Relaxed structures: P21/m HfTe3(001) on Pnma GdScO3(001)

2 cells of HfTe3(001) on 1 of GdScO3(001), with [100] along [100]; the film is strained by +0.6% and −2.7% in the plane and +0.6% along its normal. The learned potential PET-MAD placed the film on the substrate, for up to three pairs of terminations. DFT then relaxed up to 6 Å on each side of the interface, with the rest of the substrate held and the rest of the film rigid, and the same atoms of each slab alone.

The interface (14 Gd, 8 Hf, 42 O, 14 Sc and 24 Te atoms), relaxed in r2SCAN+rVV10:
102
Lattice="5.7402 0 0 0 7.9097 0 0 0 50.4" pbc="T T F"
O 2.095 0.186 6.586
O 2.091 3.765 6.581
O 0.332 5.931 6.841
Gd 3.09 1.98 7.312
Sc 0.225 3.996 7.357
Gd 2.606 5.934 7.361
Sc 0.225 7.867 7.363
O 5.368 1.976 7.632
O 4.079 4.5 8.425
O 4.083 7.359 8.427
O 1.089 4.39 9.114
O 1.095 7.461 9.112
O 2.531 1.977 9.382
Gd 5.375 5.927 9.894
Sc 2.909 3.97 10.055
Sc 2.911 7.892 10.056
Gd 0.374 1.979 10.168
O 3.208 5.932 10.76
O 4.622 0.579 11.099
O 4.623 3.38 11.098
O 1.757 0.512 11.713
O 1.757 3.443 11.713
O 0.299 5.932 12.074
Gd 3.228 1.977 12.654
Sc 0 0 12.754
Sc 0 3.955 12.754
Gd 2.512 5.932 12.853
O 5.441 1.977 13.434
O 3.983 4.467 13.795
O 3.983 7.398 13.795
O 1.113 4.467 14.439
O 1.113 7.398 14.439
O 2.571 1.977 14.799
Gd 5.382 5.932 15.38
Sc 2.87 0 15.48
Sc 2.87 3.955 15.48
Gd 0.358 1.977 15.579
O 3.169 5.932 16.16
O 4.627 0.512 16.52
O 4.627 3.443 16.52
O 1.757 0.512 17.164
O 1.757 3.443 17.164
O 0.299 5.932 17.525
Gd 3.228 1.977 18.106
Sc 0 0 18.205
Sc 0 3.955 18.205
Gd 2.512 5.932 18.305
O 5.441 1.977 18.885
O 3.983 4.467 19.246
O 3.983 7.398 19.246
O 1.134 4.49 19.866
O 1.134 7.375 19.866
O 2.57 1.977 20.273
Gd 5.361 5.932 20.817
Sc 2.84 0.013 20.918
Sc 2.84 3.942 20.919
Gd 0.366 1.977 21.072
O 3.153 5.932 21.57
O 4.706 0.332 21.812
O 4.706 3.623 21.812
O 1.696 0.504 22.616
O 1.696 3.45 22.616
O 0.331 5.932 23.27
Sc 5.532 0.018 23.574
Sc 5.533 3.937 23.574
Gd 2.625 5.933 23.67
Gd 3.079 1.978 23.788
O 5.391 1.978 24.007
O 3.712 4.162 24.46
O 3.712 7.703 24.46
Te 1.863 1.983 26.965
Te 1.913 5.938 27.043
Te 4.852 5.935 27.185
Te 4.832 1.98 27.259
Hf 0.525 3.966 28.822
Hf 0.525 7.906 28.822
Te 3.398 0.003 29.996
Te 3.398 3.96 29.996
Te 0.544 1.982 30.985
Te 0.537 5.936 30.986
Hf 3.403 1.981 32.172
Hf 3.403 5.936 32.172
Te 4.817 3.916 33.824
Te 4.817 7.87 33.824
Te 2.007 0.052 33.859
Te 2.007 4.007 33.859
Te 0.545 1.947 37.233
Te 0.545 5.902 37.233
Te 3.483 2.008 37.287
Te 3.483 5.963 37.287
Hf 4.899 3.952 38.928
Hf 4.899 7.907 38.928
Te 2.027 0.005 40.114
Te 2.027 3.96 40.114
Te 4.904 1.975 41.112
Te 4.904 5.93 41.112
Hf 2.027 1.981 42.301
Hf 2.027 5.936 42.301
Te 0.614 0.011 43.959
Te 0.614 3.965 43.959
Te 3.438 3.953 43.956
Te 3.438 7.908 43.956

The strained slab of P21/m HfTe3(001) alone (8 Hf and 24 Te atoms), relaxed in r2SCAN+rVV10:
32
Lattice="5.7402 0 0 0 7.9097 0 0 0 30.24" pbc="T T F"
Te 1.961 1.981 6.674
Te 4.912 1.984 6.684
Te 1.961 5.936 6.674
Te 4.912 5.939 6.684
Hf 0.569 0.005 8.395
Hf 0.569 3.96 8.395
Te 3.437 0.006 9.571
Te 3.437 3.961 9.571
Te 0.569 1.983 10.558
Te 0.569 5.938 10.558
Hf 3.437 1.983 11.745
Hf 3.437 5.938 11.745
Te 2.041 0.054 13.431
Te 4.851 3.917 13.396
Te 2.041 4.009 13.431
Te 4.851 7.872 13.396
Te 0.579 1.949 16.806
Te 0.579 5.904 16.806
Te 3.517 2.01 16.859
Te 3.517 5.964 16.859
Hf 4.933 3.954 18.501
Hf 4.933 7.909 18.501
Te 2.061 0.007 19.686
Te 2.061 3.962 19.686
Te 4.938 1.977 20.684
Te 4.938 5.931 20.684
Hf 2.061 1.982 21.873
Hf 2.061 5.937 21.873
Te 0.648 0.012 23.531
Te 3.472 0 23.529
Te 0.648 3.967 23.531
Te 3.472 3.955 23.529
